Relaxed point defects in BaZnGe (P-6m2)

Each is one defect in a periodic cell, named by the atoms that it adds and removes. Nearby atoms may have rearranged, and its site needn't be the most stable one. Unless it was free, the lattice is the bulk crystal's, which may come from another functional.

One Ba vacancy (Ba17Ge18Zn18), relaxed in r2SCAN:
53
Lattice="0 0 9.8372 13.1999 0 0 -6.6 11.4315 0" pbc="T T T"
Ba 4.299 0.007 0
Ba 8.901 0.007 0
Ba 2.155 3.72 0
Ba 11.045 3.72 0
Ba 6.6 3.81 0
Ba 0 7.621 0
Ba 4.456 7.705 0
Ba 8.744 7.705 0
Ge 6.6 1.266 2.439
Ge 0 5.07 2.435
Ge 4.397 5.083 2.439
Ge 8.803 5.083 2.439
Zn -2.202 6.35 2.426
Zn 2.202 6.35 2.426
Ge -2.209 8.896 2.435
Ge 2.209 8.896 2.435
Zn 0 10.163 2.426
Zn 0 2.468 2.454
Zn 4.393 2.536 2.477
Zn 8.807 2.536 2.477
Zn 6.6 6.359 2.477
Zn -4.463 10.198 2.454
Zn 4.463 10.198 2.454
Ge 2.217 1.28 2.552
Ge 10.983 1.28 2.552
Ge 6.6 8.871 2.552
Ba 0 0 4.919
Ba -2.185 3.823 4.919
Ba 2.185 3.823 4.919
Ba 6.6 3.81 4.919
Ba -4.382 7.628 4.919
Ba 0 7.621 4.919
Ba 4.382 7.628 4.919
Ba -2.197 11.412 4.919
Ba 2.197 11.412 4.919
Ge 2.217 1.28 7.285
Ge 10.983 1.28 7.285
Ge 6.6 8.871 7.285
Ge 6.6 1.266 7.398
Zn 0 2.468 7.384
Zn 4.393 2.536 7.36
Zn 8.807 2.536 7.36
Ge 0 5.07 7.402
Ge 4.397 5.083 7.398
Ge 8.803 5.083 7.398
Zn -2.202 6.35 7.411
Zn 2.202 6.35 7.411
Zn 6.6 6.359 7.36
Ge -2.209 8.896 7.402
Ge 2.209 8.896 7.402
Zn -4.463 10.198 7.384
Zn 0 10.163 7.411
Zn 4.463 10.198 7.384

One Zn vacancy (Ba18Ge18Zn17), relaxed in r2SCAN:
53
Lattice="0 0 9.8372 13.1999 0 0 -6.6 11.4315 0" pbc="T T T"
Ba 0 0.068 0.099
Ba -2.141 3.776 0.099
Ba 2.141 3.776 0.099
Ge 2.318 1.202 2.459
Ge 6.6 1.247 2.459
Ge 10.882 1.202 2.459
Zn 4.423 2.526 2.459
Zn 8.777 2.526 2.459
Ge 4.401 5.081 2.459
Ge 8.799 5.081 2.459
Ge 0 5.216 2.459
Zn -2.199 6.378 2.459
Zn 2.199 6.378 2.459
Zn 6.6 6.351 2.459
Ge -2.18 8.902 2.459
Ge 2.18 8.902 2.459
Ge 6.6 8.889 2.459
Zn -4.376 10.149 2.459
Zn 4.376 10.149 2.459
Zn 0 10.161 2.459
Ba 0 0.068 4.82
Ba -2.141 3.776 4.82
Ba 2.141 3.776 4.82
Ba 6.6 3.811 4.927
Ba -4.4 7.621 4.927
Ba 4.4 7.621 4.927
Ba 0 7.63 4.966
Ba -2.192 11.427 4.966
Ba 2.192 11.427 4.966
Ge 2.18 1.281 7.378
Ge 6.6 1.288 7.378
Ge 11.019 1.281 7.378
Zn 0 2.54 7.378
Zn 4.372 2.557 7.378
Zn 8.827 2.557 7.378
Ge 0 5.058 7.378
Ge 4.387 5.073 7.378
Ge 8.813 5.073 7.378
Zn -2.201 6.318 7.378
Zn 2.201 6.318 7.378
Zn 6.6 6.351 7.378
Ge -2.216 8.882 7.378
Ge 2.216 8.882 7.378
Ge 6.6 8.906 7.378
Zn -4.429 10.177 7.378
Zn 0 10.161 7.378
Zn 4.429 10.177 7.378
Ba 6.6 3.811 9.829
Ba -4.4 7.621 9.829
Ba 0 7.63 9.79
Ba 4.4 7.621 9.829
Ba -2.192 11.427 9.79
Ba 2.192 11.427 9.79

One Ge vacancy (Ba18Ge17Zn18), relaxed in r2SCAN:
53
Lattice="0 0 9.8372 13.1999 0 0 -6.6 11.4315 0" pbc="T T T"
Ba 2.2 3.815 0.024
Ba -2.196 11.429 0.024
Ba 6.596 11.429 0.024
Ge 6.635 1.251 2.459
Ge 10.964 1.251 2.459
Zn -0.188 2.649 2.459
Zn 4.588 2.649 2.459
Zn 8.8 2.571 2.459
Ge -0.001 5.121 2.459
Ge 4.401 5.121 2.459
Ge 8.8 5.081 2.459
Zn -2.227 6.335 2.459
Zn 6.627 6.335 2.459
Zn 2.2 6.377 2.459
Ge -2.165 8.87 2.459
Ge 2.2 8.891 2.459
Ge 6.565 8.87 2.459
Zn -4.4 9.944 2.459
Zn 0.023 10.148 2.459
Zn 4.377 10.148 2.459
Ba 2.2 3.815 4.894
Ba 0.007 7.625 4.939
Ba 4.393 7.625 4.939
Ba -2.196 11.429 4.894
Ba 2.2 11.423 4.939
Ba 6.596 11.429 4.894
Ba 6.612 3.817 4.967
Ba 10.988 3.817 4.967
Ba 8.8 7.608 4.967
Ge 2.2 1.27 7.378
Ge 6.591 1.261 7.378
Ge 11.009 1.261 7.378
Zn 0.007 2.536 7.378
Zn 4.393 2.536 7.378
Zn 8.8 2.524 7.378
Ge 0.012 5.077 7.378
Ge 4.388 5.077 7.378
Ge 8.8 5.081 7.378
Zn 2.2 6.346 7.378
Zn -2.186 6.359 7.378
Zn 6.586 6.359 7.378
Ge -2.197 8.904 7.378
Ge 2.2 8.891 7.378
Ge 6.597 8.904 7.378
Zn -4.4 10.17 7.378
Zn -0.004 10.164 7.378
Zn 4.404 10.164 7.378
Ba 6.612 3.817 9.789
Ba 10.988 3.817 9.789
Ba 0.007 7.625 9.817
Ba 4.393 7.625 9.817
Ba 8.8 7.608 9.789
Ba 2.2 11.423 9.817
